Relaxed structures from a DFT study of the 180° domain wall on (11-20) in wurtzite Al0.917Lu0.083N

They can include metastable forms and reference structures, such as a clean host or a free molecule. Learned potentials proposed many of the starting structures, and made any amorphous part.

The alloy with the wall at one place (Al110Lu10N120), relaxed in r2SCAN+rVV10:
240
Lattice="10.0425 0 -0.0009 0 10.921 0.0109 -0.0025 2.753 23.7248" pbc="T T T"
N 5.418 10.124 0.631
Lu 7.596 10.29 0.715
N 7.879 3.008 0.81
N 0.316 4.814 0.841
N 5.348 4.846 0.831
Al 7.289 4.804 0.784
N 7.931 8.233 0.797
Al 4.752 8.443 0.774
Al 9.811 8.369 0.828
N 2.793 8.475 0.823
Al 2.142 10.233 0.833
N 0.142 10.26 0.823
N 2.779 3.042 0.887
Al 9.797 3.035 0.852
Al 4.719 3.079 0.901
Al 2.22 4.819 0.853
N 7.924 5.773 2.244
Al 4.683 5.75 2.342
N 5.336 7.544 2.331
Al 7.259 7.524 2.341
N 0.298 2.108 2.405
Al 2.174 2.102 2.404
Al 7.316 2.148 2.428
N 5.434 2.308 2.433
Al 9.797 5.742 2.373
N 2.79 5.757 2.377
N 0.364 7.548 2.403
Al 2.248 7.562 2.389
N 2.642 11.183 2.391
Lu 4.821 11.185 2.365
Al 9.784 0.304 2.477
N 7.856 0.356 2.588
N 5.081 4.834 3.91
Al 4.78 8.394 3.94
N 7.883 8.445 3.92
Al 9.78 8.46 3.949
N 7.956 2.876 4.025
N 2.776 2.982 3.978
Al 4.683 3.034 3.973
Al 9.817 2.996 4.007
N 0.308 4.837 3.98
Al 2.25 4.832 3.967
Lu 7.24 4.859 4.027
N 2.854 8.463 3.969
N 0.318 10.274 4.01
Al 2.22 10.272 3.998
Al 7.302 10.262 4.072
N 5.406 10.158 4.181
N 5.449 7.384 5.359
N 5.351 2.115 5.496
Al 4.679 5.696 5.486
N 0.318 7.59 5.525
Al 2.203 7.576 5.537
Al 7.326 7.57 5.518
N 0.356 2.091 5.576
Al 2.247 2.094 5.567
Al 7.282 2.065 5.561
N 2.772 5.754 5.571
Al 9.843 5.765 5.583
N 2.843 11.198 5.555
N 7.9 11.204 5.593
Al 9.784 11.213 5.564
Al 4.766 11.251 5.578
N 8.003 5.861 5.748
N 5.446 4.738 6.908
N 2.859 3.023 7.123
Al 4.78 2.992 7.081
N 7.876 3.01 7.124
Al 9.783 3.001 7.13
N 0.314 4.808 7.139
Al 2.201 4.821 7.133
Al 7.33 4.832 7.136
N 2.689 8.49 7.119
N 7.806 8.546 7.072
Al 9.762 8.501 7.086
Lu 4.852 8.555 7.069
N 0.307 10.316 7.134
Al 2.208 10.322 7.137
Al 7.31 10.394 7.161
N 5.436 10.592 7.181
N 0.264 7.556 8.648
N 0.353 2.117 8.699
Al 2.259 2.123 8.7
Al 7.265 2.142 8.697
N 5.346 2.202 8.736
N 2.685 5.75 8.708
Lu 4.849 5.7 8.737
Al 9.765 5.725 8.702
Al 2.164 7.568 8.679
Al 7.358 7.631 8.679
N 2.849 11.232 8.695
Al 9.786 11.242 8.689
Al 4.758 11.312 8.743
N 7.887 11.291 8.705
N 7.805 5.737 8.762
N 5.498 7.699 8.885
N 7.984 8.672 10.079
N 2.809 8.495 10.239
Al 9.831 8.54 10.19
N 0.372 10.335 10.23
Al 7.257 10.377 10.227
N 2.838 3.017 10.289
N 7.885 2.97 10.273
Al 9.779 2.986 10.279
Al 7.302 4.747 10.348
N 0.317 4.787 10.257
Al 2.199 4.813 10.286
Al 4.723 8.55 10.339
Al 2.257 10.325 10.268
N 5.342 10.352 10.294
Al 4.746 3.001 10.359
N 5.428 4.725 10.531
N 0.292 7.528 11.724
N 0.324 2.07 11.839
Al 2.252 2.066 11.83
Al 7.254 2.095 11.828
N 7.955 5.561 11.846
N 2.788 5.74 11.827
Al 9.836 5.707 11.803
Al 2.267 7.542 11.789
Lu 7.404 7.578 11.805
N 2.842 11.21 11.83
Al 4.769 11.239 11.849
N 7.816 11.242 11.808
Al 9.741 11.211 11.752
N 5.331 2.077 11.868
Al 4.723 5.769 11.902
N 5.19 7.589 11.892
N 9.791 10.16 13.289
Al 0.393 8.441 13.373
N 2.357 3.01 13.481
N 7.345 3.038 13.472
Al 0.438 3.073 13.462
Al 5.435 3.066 13.479
Al 2.891 4.812 13.498
N 4.804 4.825 13.516
Al 8.014 4.771 13.508
N 9.947 4.824 13.459
N 2.328 8.484 13.456
Al 5.39 8.527 13.52
Al 2.964 10.266 13.477
N 4.871 10.308 13.489
Al 7.898 10.315 13.475
N 7.262 8.605 13.661
N 9.774 7.462 14.806
Al 2.995 2.131 15.03
N 4.886 2.126 15.024
Al 7.917 2.191 15.035
N 9.789 2.372 15.035
Al 0.424 5.733 14.995
Al 5.441 5.744 15.009
N 7.348 5.737 15.016
N 2.325 5.772 15.036
Al 2.965 7.565 15.004
N 4.856 7.551 15.012
Al 7.91 7.555 15.029
N 2.524 11.22 15.04
Al 5.463 11.238 15.024
Lu 0.37 11.274 14.994
N 7.402 11.276 15.042
N 4.839 4.829 16.542
N 2.331 3.044 16.588
Al 5.445 3.049 16.577
Al 0.415 3.113 16.621
N 7.348 3.066 16.607
Al 2.935 4.855 16.596
Al 7.953 4.87 16.608
N 9.867 4.919 16.627
Lu 0.346 8.44 16.618
N 2.496 8.508 16.585
Al 5.462 8.452 16.567
Al 3.033 10.317 16.621
N 4.95 10.304 16.625
N 7.42 8.462 16.655
Al 7.867 10.341 16.663
N 9.722 10.423 16.789
N 4.825 7.46 18.02
N 4.827 2.146 18.107
Al 7.957 2.151 18.148
Al 5.437 5.7 18.096
N 2.328 11.244 18.149
Al 2.924 2.137 18.159
N 9.872 2.176 18.185
Al 0.429 5.723 18.239
N 2.32 5.754 18.169
N 7.354 5.753 18.182
Al 2.952 7.549 18.152
Al 0.42 11.289 18.235
Al 5.442 11.304 18.176
N 7.337 11.272 18.225
Al 7.969 7.551 18.254
N 9.846 7.462 18.413
N 4.773 4.763 19.57
Al 5.423 3.015 19.674
N 7.345 3.058 19.679
Al 2.901 4.824 19.721
Al 8.004 4.852 19.731
N 2.406 8.517 19.75
Al 0.43 3.025 19.766
N 2.325 3.01 19.752
N 9.913 4.814 19.791
Al 0.452 8.513 19.82
Lu 5.377 8.563 19.761
N 7.532 8.552 19.783
Al 2.892 10.398 19.757
Al 8.009 10.37 19.765
N 9.922 10.353 19.796
N 4.762 10.593 19.757
Al 7.941 13.092 21.232
Al 0.453 5.763 21.348
N 7.564 5.843 21.279
Al 8.072 7.624 21.327
N 7.355 11.268 21.344
N 9.846 13.049 21.326
Al 2.92 13.064 21.343
N 4.82 13.115 21.296
N 2.384 5.734 21.355
Lu 5.406 5.681 21.403
Al 2.863 7.598 21.4
N 9.973 7.594 21.391
Al 0.433 11.254 21.359
N 2.319 11.263 21.352
Al 5.429 11.319 21.354
N 4.703 7.647 21.529
N 7.322 3.247 22.608
Al 5.439 3.032 22.847
Al 8.039 4.922 22.828
N 7.357 8.489 22.836
Al 7.977 10.248 22.844
N 2.271 3.015 22.91
Al 0.38 3.063 22.863
N 9.943 4.866 22.921
Al 0.434 8.529 22.922
N 2.323 8.537 22.935
Al 5.422 8.57 22.932
Al 2.9 10.311 22.877
N 4.822 10.328 22.854
N 9.909 10.299 22.862
Al 2.857 4.804 22.988
N 4.736 4.698 23.166

The alloy with the wall at one place (Al110Lu10N120), relaxed in r2SCAN+rVV10:
240
Lattice="10.0425 0 -0.0041 0 10.921 0.0113 -0.0099 2.754 23.7257" pbc="T T T"
N 0.428 10.148 0.634
Al 9.829 8.436 0.741
N 2.839 3.034 0.797
Al 4.741 3.016 0.838
Al 9.784 3.067 0.792
N 0.318 4.817 0.765
Al 2.244 4.807 0.824
N 2.905 8.464 0.794
Al 4.783 8.479 0.83
Al 2.31 10.243 0.765
N 5.304 10.267 0.834
N 7.857 2.958 0.851
Al 7.249 4.722 0.873
N 5.333 4.775 0.899
Al 7.217 10.291 0.889
N 7.921 8.588 1.038
N 0.439 7.43 2.156
Lu 9.817 0.332 2.327
Al 9.784 5.706 2.308
Al 2.292 7.517 2.308
N 5.322 7.531 2.347
N 2.793 0.296 2.356
Al 4.725 0.283 2.374
N 7.657 0.311 2.433
N 5.295 2.093 2.378
Al 7.195 2.115 2.397
Al 2.276 2.162 2.367
N 0.411 2.35 2.375
N 2.851 5.713 2.377
Al 4.743 5.718 2.379
N 7.866 5.748 2.367
Al 7.22 7.559 2.426
Al 4.74 3.026 3.928
N 7.862 3.033 3.931
N 5.357 4.803 3.897
Al 7.265 4.838 3.943
Al 4.725 8.429 3.912
Lu 9.836 8.417 3.947
N 2.839 3.031 3.963
Al 9.782 3.088 3.958
Al 2.231 4.841 3.954
N 0.321 4.895 3.963
N 2.773 8.438 3.953
N 7.682 8.487 3.993
Al 2.317 10.317 3.997
N 5.238 10.277 3.974
Al 7.158 10.296 3.99
N 0.464 10.402 4.131
Al 4.749 5.67 5.447
N 5.352 7.432 5.369
Al 2.236 2.126 5.524
N 5.353 2.123 5.455
Al 7.262 2.116 5.483
N 0.327 2.155 5.53
N 2.832 5.718 5.539
N 7.873 5.739 5.508
Al 7.232 7.525 5.523
N 7.866 11.231 5.501
Al 4.742 11.28 5.517
Al 9.765 5.704 5.573
Al 2.224 7.524 5.583
N 2.848 11.238 5.572
Al 9.774 11.268 5.579
N 0.349 7.445 5.748
N 5.421 4.732 6.911
Al 4.76 2.991 7.026
N 7.864 2.989 7.041
Al 7.295 4.8 7.048
N 2.841 3.029 7.094
Al 9.761 3.001 7.103
N 0.275 4.797 7.137
Al 2.181 4.823 7.1
N 2.656 8.505 7.139
N 7.786 8.506 7.093
Lu 4.807 8.551 7.1
Al 2.173 10.334 7.118
Al 7.305 10.382 7.099
N 5.434 10.577 7.092
Al 9.747 8.489 7.161
N 0.263 10.329 7.152
Al 7.258 2.137 8.615
N 0.355 2.101 8.658
Al 2.245 2.12 8.662
N 5.343 2.175 8.653
Lu 4.795 5.661 8.736
N 2.638 5.761 8.685
N 7.803 5.755 8.655
Al 9.74 5.751 8.69
N 0.235 7.577 8.739
Al 2.124 7.578 8.706
Al 7.322 7.585 8.711
N 2.834 11.233 8.68
N 7.86 11.243 8.707
Al 9.759 11.234 8.721
Al 4.745 11.294 8.678
N 5.475 7.628 8.864
N 7.955 3.123 10.019
Al 4.728 2.988 10.228
N 2.793 3.063 10.219
Al 9.848 3.064 10.172
N 2.791 8.486 10.231
N 7.894 8.494 10.225
Al 7.224 10.222 10.184
N 0.327 10.308 10.245
Al 2.251 10.283 10.22
N 5.297 10.277 10.163
Al 2.157 4.836 10.252
Al 7.329 4.834 10.266
N 0.255 4.865 10.266
Al 4.722 8.523 10.267
Al 9.783 8.532 10.267
N 5.437 4.667 10.5
N 4.807 1.929 11.731
Al 2.863 2.059 11.848
Al 5.38 11.112 11.841
N 0.017 2.134 11.854
Lu 7.866 2.083 11.858
Al 0.371 5.8 11.921
N 2.286 5.781 11.893
N 7.427 5.783 11.945
Al 2.902 7.548 11.893
N 4.817 7.575 11.878
Al 7.954 7.584 11.873
N 9.88 7.594 11.92
N 7.279 11.01 11.86
Al 0.449 11.223 11.898
N 2.349 11.187 11.89
Al 5.481 5.824 11.965
N 7.265 8.546 13.297
Al 0.466 8.502 13.449
N 2.363 8.492 13.448
Al 5.391 8.501 13.402
Al 2.92 10.305 13.45
N 4.806 10.301 13.428
Al 7.934 10.278 13.417
N 9.85 10.306 13.436
Al 0.475 3.036 13.462
N 2.444 3.03 13.472
Lu 5.262 3.035 13.501
Al 7.989 4.843 13.517
Al 2.882 4.922 13.455
N 9.906 4.851 13.483
N 4.735 5.084 13.48
N 7.4 3.094 13.642
N 9.886 2.12 15.035
Al 2.936 7.587 15.037
N 4.897 7.595 15.006
N 10.021 7.592 15.03
Al 5.417 11.142 15.018
Al 0.395 11.216 15.014
N 2.282 11.207 15.004
N 7.358 11.195 15.026
Al 2.881 2.076 15.116
Al 7.96 2.115 15.111
N 7.275 5.589 15.081
Al 0.454 5.766 15.061
N 2.343 5.771 15.062
Al 5.392 5.776 15.061
Lu 7.873 7.609 15.089
N 4.766 1.969 15.297
N 4.726 10.182 16.445
Al 0.403 3.057 16.607
N 2.286 3.061 16.612
N 4.82 4.849 16.598
Al 7.926 4.815 16.649
Al 2.915 4.853 16.621
N 9.84 4.865 16.611
Al 0.46 8.497 16.614
N 2.331 8.486 16.61
Al 5.366 8.467 16.605
Al 2.871 10.296 16.565
N 9.899 10.306 16.589
Al 7.994 10.35 16.637
N 7.349 3.007 16.683
Al 5.423 3.072 16.675
N 7.25 8.635 16.864
N 4.733 7.466 18.036
Lu 5.388 11.306 18.139
Al 2.871 2.209 18.205
Al 8.005 2.17 18.235
N 9.905 2.166 18.185
N 2.3 5.74 18.194
Al 5.412 5.739 18.167
Al 0.402 5.759 18.19
N 7.343 5.801 18.196
Al 2.87 7.551 18.163
N 9.896 7.586 18.172
Al 0.423 11.258 18.164
N 2.359 11.264 18.155
N 7.562 11.281 18.179
N 4.74 2.403 18.264
Al 7.99 7.614 18.257
Al 8.058 10.36 19.731
Al 0.41 3.072 19.758
N 2.302 3.075 19.787
Al 5.426 3.143 19.811
N 7.344 3.107 19.755
Al 2.915 4.879 19.777
N 4.832 4.938 19.807
Al 7.94 4.887 19.761
N 9.847 4.878 19.762
Al 0.413 8.489 19.771
N 2.351 8.478 19.771
Lu 5.393 8.45 19.816
Al 2.816 10.348 19.783
N 9.968 10.34 19.754
N 7.571 8.522 19.853
N 4.663 10.418 19.903
N 7.261 11.383 21.095
N 7.354 5.736 21.346
Al 0.424 11.268 21.349
Al 5.385 11.333 21.313
Al 2.925 13.089 21.334
Al 7.933 13.112 21.304
N 9.842 13.069 21.294
Al 0.414 5.748 21.355
Al 5.439 5.738 21.419
N 2.298 5.754 21.351
Al 8.021 7.515 21.387
Al 2.86 7.557 21.392
N 9.918 7.561 21.354
N 2.322 11.281 21.372
N 4.819 13.121 21.361
N 4.716 7.446 21.559
Al 0.446 3.052 22.823
N 9.865 10.305 22.825
N 7.342 3.025 22.914
N 2.367 3.087 22.867
Al 5.412 3.063 22.916
N 4.857 4.826 22.942
Al 7.929 4.811 22.908
N 9.855 4.826 22.899
Al 2.931 4.855 22.886
N 7.28 8.247 22.907
Al 0.423 8.553 22.874
N 2.348 8.554 22.908
Al 2.956 10.317 22.871
N 4.989 10.308 22.905
Lu 7.669 10.316 22.899
Al 5.374 8.415 22.969

The alloy with the wall at one place (Al110Lu10N120), relaxed in r2SCAN+rVV10:
240
Lattice="10.0425 0 0 0 10.921 0 -0.0195 2.7786 23.7228" pbc="T T T"
N 0.428 10.147 0.636
Al 9.83 8.435 0.746
N 2.839 3.031 0.798
Al 4.742 3.014 0.836
Al 9.786 3.065 0.797
N 0.32 4.815 0.766
Al 2.245 4.805 0.824
N 2.906 8.462 0.795
Al 4.784 8.478 0.829
Al 2.31 10.241 0.766
N 5.305 10.265 0.833
N 7.858 2.957 0.852
Al 7.25 4.721 0.871
N 5.333 4.773 0.893
Al 7.217 10.29 0.89
N 7.922 8.587 1.037
N 0.439 7.43 2.158
Lu 9.818 0.328 2.334
Al 9.787 5.704 2.313
Al 2.292 7.515 2.31
N 5.323 7.528 2.344
N 2.792 0.292 2.358
Al 4.724 0.28 2.375
N 7.658 0.31 2.436
N 5.296 2.089 2.373
Al 7.195 2.113 2.398
Al 2.276 2.159 2.367
N 0.41 2.348 2.378
N 2.851 5.71 2.378
Al 4.742 5.716 2.372
N 7.868 5.747 2.363
Al 7.221 7.558 2.425
Al 4.741 3.02 3.922
N 7.862 3.032 3.935
N 5.358 4.799 3.883
Al 7.266 4.837 3.938
Al 4.729 8.424 3.911
N 2.839 3.025 3.964
Al 9.781 3.085 3.966
Al 2.233 4.836 3.958
N 0.324 4.892 3.964
N 2.775 8.433 3.957
Lu 9.834 8.415 3.954
N 7.681 8.486 3.992
Al 2.316 10.312 4.002
N 5.237 10.27 3.974
Al 7.157 10.295 3.993
N 0.462 10.4 4.138
N 5.353 2.109 5.442
Al 4.75 5.665 5.431
N 5.356 7.426 5.369
Al 2.227 2.117 5.521
Al 7.261 2.113 5.485
N 0.32 2.154 5.539
N 2.834 5.713 5.545
N 7.883 5.74 5.499
Al 7.234 7.527 5.524
N 7.862 11.229 5.508
Al 4.74 11.272 5.517
Al 9.775 5.703 5.577
Al 2.219 7.515 5.583
N 2.845 11.227 5.579
Al 9.767 11.267 5.587
N 0.349 7.444 5.75
N 5.433 4.694 6.859
Al 4.736 2.979 7.002
Al 7.297 4.789 7.022
N 2.828 3.023 7.087
N 7.874 2.991 7.054
Al 9.765 3.005 7.125
N 0.296 4.799 7.143
Al 2.205 4.82 7.127
N 7.81 8.52 7.085
Lu 4.771 8.559 7.087
Al 2.157 10.326 7.132
Al 7.3 10.382 7.115
N 5.436 10.569 7.095
N 2.629 8.493 7.152
Al 9.754 8.491 7.174
N 0.26 10.332 7.161
Al 2.256 2.101 8.64
Al 7.203 2.125 8.579
N 5.275 2.154 8.6
N 7.784 5.756 8.615
N 0.325 2.118 8.673
N 2.702 5.74 8.711
Lu 4.918 5.663 8.69
Al 9.753 5.755 8.667
Al 2.129 7.528 8.695
N 0.196 7.562 8.743
Al 7.346 7.589 8.667
N 2.804 11.228 8.664
Al 4.733 11.297 8.657
N 7.849 11.273 8.696
Al 9.768 11.273 8.702
N 5.467 7.639 8.793
N 7.249 3.173 10.119
N 4.834 10.253 10.25
N 2.356 3.041 10.288
Al 5.355 3.011 10.278
Al 0.47 3.076 10.306
N 9.832 4.836 10.34
Al 7.907 4.873 10.302
N 2.283 8.486 10.324
N 7.455 8.48 10.311
Al 2.919 10.246 10.295
Al 7.957 10.256 10.309
N 9.874 10.318 10.34
Al 2.866 4.827 10.396
Al 0.361 8.515 10.369
Al 5.517 8.534 10.369
N 4.756 4.727 10.594
N 4.789 1.945 11.678
Al 2.886 2.063 11.811
Lu 7.965 2.114 11.806
N 4.822 7.609 11.848
N 7.271 11.044 11.84
Al 5.395 11.124 11.805
N 0.072 2.121 11.886
Al 0.385 5.772 11.89
N 2.269 5.789 11.896
Al 5.425 5.815 11.943
N 7.354 5.76 11.904
Al 2.917 7.585 11.855
Al 7.96 7.582 11.862
N 9.857 7.58 11.921
Al 0.48 11.193 11.875
N 2.355 11.164 11.857
N 7.268 8.552 13.298
N 2.372 8.491 13.448
Al 5.387 8.514 13.411
Al 2.928 10.31 13.45
N 4.82 10.324 13.422
Al 7.929 10.293 13.417
N 9.856 10.305 13.441
Al 0.501 3.036 13.486
N 2.47 3.031 13.473
Lu 5.257 3.033 13.476
Al 7.973 4.832 13.501
N 9.902 4.849 13.481
Al 2.886 4.93 13.474
N 4.739 5.094 13.503
Al 0.465 8.496 13.46
N 7.409 3.067 13.6
N 9.891 2.121 15.045
Al 2.938 7.59 15.037
N 4.901 7.601 15.009
N 10.019 7.591 15.038
Al 0.401 11.217 15.011
N 2.288 11.213 15
Al 5.423 11.151 15.015
N 7.364 11.198 15.027
Al 2.894 2.081 15.114
Al 7.964 2.115 15.095
N 7.28 5.581 15.07
Al 0.448 5.765 15.058
N 2.338 5.775 15.071
Al 5.397 5.78 15.069
Lu 7.871 7.608 15.088
N 4.778 1.98 15.287
N 4.73 10.191 16.444
Al 0.408 3.058 16.611
N 2.292 3.063 16.612
Al 7.931 4.815 16.644
Al 2.918 4.856 16.625
N 4.823 4.854 16.604
N 9.844 4.865 16.615
Al 0.463 8.499 16.616
N 2.334 8.49 16.61
Al 5.369 8.475 16.607
Al 2.874 10.3 16.564
N 9.905 10.308 16.593
Al 8 10.352 16.636
N 7.354 3.008 16.671
Al 5.428 3.077 16.67
N 7.254 8.637 16.863
N 4.736 7.471 18.037
Lu 5.393 11.309 18.14
Al 2.875 2.21 18.205
Al 8.008 2.172 18.228
N 9.908 2.167 18.19
N 2.303 5.743 18.196
Al 5.415 5.743 18.17
Al 0.405 5.761 18.19
N 7.347 5.803 18.192
Al 2.872 7.554 18.163
N 9.898 7.587 18.177
Al 0.426 11.26 18.163
N 2.362 11.267 18.155
N 7.567 11.283 18.177
N 4.745 2.404 18.259
Al 7.993 7.616 18.256
Al 8.062 10.362 19.73
Al 0.413 3.073 19.759
N 2.305 3.075 19.787
Al 5.428 3.144 19.808
N 7.346 3.108 19.751
Al 2.917 4.88 19.778
N 4.835 4.939 19.807
Al 7.943 4.888 19.759
N 9.85 4.879 19.765
Al 0.416 8.49 19.771
N 2.353 8.48 19.772
Lu 5.396 8.453 19.817
Al 2.818 10.349 19.782
N 9.971 10.341 19.758
N 7.574 8.523 19.852
N 4.664 10.42 19.903
N 7.263 11.383 21.094
N 7.356 5.736 21.344
Al 0.426 11.268 21.349
Al 5.387 11.334 21.312
Al 2.926 13.089 21.334
Al 7.935 13.113 21.301
N 9.844 13.07 21.299
Al 0.415 5.748 21.355
Al 5.441 5.738 21.419
N 2.3 5.754 21.352
Al 8.023 7.515 21.385
Al 2.862 7.557 21.392
N 9.92 7.561 21.358
N 2.324 11.281 21.372
N 4.821 13.122 21.359
N 4.717 7.446 21.558
Al 0.447 3.051 22.824
N 9.867 10.304 22.829
N 7.344 3.025 22.913
N 2.368 3.086 22.868
Al 5.414 3.063 22.915
N 4.858 4.825 22.94
Al 7.931 4.811 22.908
N 9.857 4.826 22.904
Al 2.932 4.854 22.886
N 7.283 8.248 22.905
Al 0.424 8.552 22.874
N 2.35 8.553 22.909
Al 2.957 10.317 22.871
N 4.989 10.308 22.904
Lu 7.671 10.317 22.897
Al 5.376 8.415 22.966

The alloy with the wall at one place (Al110Lu10N120), relaxed in r2SCAN+rVV10:
240
Lattice="10.0425 0 0 0 10.921 0 -0.0195 2.7786 23.7228" pbc="T T T"
N 0.435 10.147 0.64
Al 9.836 8.435 0.75
N 2.846 3.034 0.801
Al 4.748 3.016 0.841
Al 9.791 3.066 0.8
N 0.325 4.816 0.769
Al 2.25 4.807 0.827
N 2.912 8.464 0.797
Al 4.79 8.479 0.832
Al 2.317 10.243 0.77
N 5.311 10.266 0.838
N 7.864 2.959 0.853
Al 7.256 4.722 0.875
N 5.34 4.775 0.9
Al 7.223 10.291 0.892
N 7.928 8.588 1.04
N 0.446 7.43 2.16
Lu 9.824 0.331 2.336
Al 9.792 5.705 2.315
Al 2.299 7.517 2.311
N 5.33 7.53 2.348
N 2.801 0.296 2.36
Al 4.733 0.282 2.379
N 7.665 0.311 2.436
N 5.303 2.092 2.38
Al 7.202 2.115 2.399
Al 2.283 2.161 2.37
N 0.419 2.349 2.378
N 2.859 5.712 2.379
Al 4.75 5.718 2.38
N 7.874 5.748 2.368
Al 7.228 7.559 2.428
Al 4.748 3.025 3.929
N 7.871 3.032 3.932
N 5.366 4.802 3.895
Al 7.273 4.837 3.944
Al 4.734 8.428 3.912
N 2.848 3.03 3.966
Al 9.79 3.086 3.966
Al 2.239 4.839 3.955
N 0.329 4.894 3.966
N 2.782 8.437 3.955
Lu 9.844 8.416 3.956
N 7.691 8.487 3.994
Al 2.326 10.316 4.001
N 5.247 10.275 3.98
Al 7.167 10.295 3.993
N 0.474 10.4 4.135
Al 4.757 5.67 5.443
N 5.362 7.43 5.367
Al 2.245 2.124 5.527
N 5.362 2.122 5.455
Al 7.271 2.115 5.482
N 0.337 2.153 5.535
N 2.84 5.716 5.539
N 7.883 5.739 5.507
Al 7.241 7.525 5.523
N 7.876 11.23 5.503
Al 4.753 11.282 5.523
Al 9.774 5.702 5.58
Al 2.23 7.521 5.583
N 2.859 11.237 5.576
Al 9.783 11.267 5.585
N 0.357 7.442 5.751
N 5.432 4.728 6.901
Al 4.768 2.991 7.026
N 7.877 2.989 7.037
Al 7.306 4.799 7.046
N 2.849 3.029 7.098
Al 9.773 2.996 7.114
N 0.281 4.793 7.142
Al 2.188 4.822 7.101
N 2.658 8.505 7.138
N 7.8 8.51 7.09
Lu 4.807 8.562 7.087
Al 2.185 10.336 7.123
Al 7.318 10.384 7.105
N 5.449 10.583 7.102
Al 9.759 8.486 7.172
N 0.274 10.328 7.153
Al 7.269 2.147 8.607
N 0.37 2.096 8.67
Al 2.266 2.115 8.664
N 5.344 2.193 8.656
Lu 4.814 5.663 8.718
Al 9.747 5.744 8.697
N 2.65 5.758 8.678
N 7.798 5.754 8.653
N 0.235 7.573 8.748
Al 2.133 7.577 8.7
Al 7.325 7.589 8.695
N 2.858 11.225 8.682
N 7.867 11.243 8.713
Al 9.772 11.227 8.723
Al 4.779 11.297 8.69
N 5.47 7.645 8.845
N 7.985 3.154 10.003
Al 9.835 3.057 10.193
N 2.824 8.486 10.244
Al 7.26 10.241 10.238
N 0.362 10.281 10.245
Al 2.245 10.296 10.234
N 5.341 10.292 10.228
N 2.804 3.043 10.254
Al 4.731 2.986 10.271
N 0.295 4.866 10.291
Al 2.172 4.854 10.271
Al 7.315 4.862 10.292
Al 4.731 8.509 10.293
N 7.879 8.46 10.252
Al 9.759 8.49 10.314
N 5.436 4.707 10.537
N 5.285 1.958 11.672
N 0.259 2.11 11.827
Al 2.235 2.09 11.804
Lu 7.469 2.082 11.758
N 2.769 5.774 11.792
Al 9.794 5.801 11.849
Al 2.254 7.571 11.801
N 5.286 7.574 11.807
Al 7.221 7.561 11.769
N 7.985 10.991 11.763
N 2.763 11.209 11.804
Al 4.704 11.171 11.758
Al 9.867 11.154 11.816
Al 4.708 5.812 11.869
N 7.877 5.783 11.863
N 0.335 7.586 11.851
N 7.275 8.588 13.316
Al 5.382 8.538 13.429
N 4.815 10.324 13.435
Al 0.416 3.041 13.508
N 2.413 3.024 13.488
Lu 5.193 3.032 13.512
Al 7.968 4.813 13.531
N 9.92 4.845 13.505
Al 2.835 4.906 13.493
N 4.707 5.068 13.538
Al 0.492 8.509 13.501
N 2.409 8.493 13.466
Al 2.903 10.302 13.48
Al 7.987 10.267 13.453
N 9.923 10.278 13.508
N 7.396 3.074 13.629
Al 2.957 7.585 15.039
N 4.906 7.596 15.01
N 10.018 7.585 15.044
Al 5.427 11.147 15.015
Al 0.414 11.218 15.038
N 2.29 11.215 15.021
N 7.364 11.196 15.025
Al 2.875 2.077 15.132
Al 7.949 2.112 15.104
N 9.872 2.113 15.06
N 7.274 5.584 15.076
Al 0.447 5.765 15.069
N 2.327 5.78 15.076
Al 5.398 5.777 15.066
Lu 7.874 7.605 15.069
N 4.76 1.964 15.319
N 4.738 10.181 16.447
Al 0.398 3.059 16.622
N 2.282 3.066 16.622
Al 2.916 4.857 16.631
N 4.821 4.855 16.608
N 9.837 4.864 16.624
Al 0.464 8.497 16.623
N 2.337 8.486 16.611
Al 5.38 8.468 16.609
Al 2.883 10.294 16.575
Al 8.001 10.348 16.641
N 9.906 10.306 16.61
N 7.347 3.006 16.684
Al 5.423 3.077 16.684
Al 7.924 4.814 16.652
N 7.265 8.628 16.856
N 4.74 7.47 18.04
Lu 5.389 11.312 18.14
Al 2.874 2.212 18.214
Al 8.005 2.169 18.237
N 9.906 2.164 18.199
N 2.303 5.743 18.201
Al 5.415 5.741 18.175
Al 0.405 5.759 18.197
N 7.346 5.801 18.198
Al 2.875 7.554 18.167
N 9.901 7.585 18.183
Al 0.429 11.258 18.174
N 2.366 11.266 18.161
N 7.562 11.279 18.18
N 4.741 2.408 18.273
Al 7.996 7.613 18.256
Al 8.062 10.36 19.734
Al 0.413 3.073 19.766
N 2.304 3.076 19.795
Al 5.43 3.145 19.818
N 7.347 3.107 19.759
Al 2.919 4.881 19.783
N 4.836 4.94 19.814
Al 7.944 4.887 19.764
N 9.851 4.879 19.771
Al 0.418 8.49 19.776
N 2.357 8.48 19.775
Lu 5.398 8.453 19.82
Al 2.823 10.349 19.788
N 9.972 10.34 19.765
N 7.576 8.521 19.852
N 4.669 10.421 19.906
N 7.267 11.383 21.098
N 7.359 5.737 21.349
Al 5.391 11.335 21.316
Al 2.929 13.09 21.339
Al 7.938 13.113 21.308
N 9.846 13.069 21.305
Al 0.418 5.748 21.36
Al 5.445 5.74 21.424
N 2.303 5.755 21.357
Al 8.026 7.515 21.388
Al 2.866 7.558 21.396
N 9.923 7.561 21.362
Al 0.429 11.268 21.355
N 2.327 11.282 21.377
N 4.823 13.122 21.367
N 4.721 7.447 21.563
Al 0.451 3.052 22.829
N 9.871 10.304 22.834
N 7.348 3.026 22.917
N 2.373 3.088 22.872
Al 5.418 3.064 22.921
N 4.863 4.826 22.946
Al 7.935 4.812 22.911
N 9.861 4.826 22.907
Al 2.937 4.855 22.891
N 7.287 8.248 22.909
Al 0.429 8.553 22.878
N 2.354 8.554 22.911
Al 2.962 10.318 22.875
N 4.994 10.308 22.907
Lu 7.676 10.317 22.902
Al 5.38 8.416 22.971
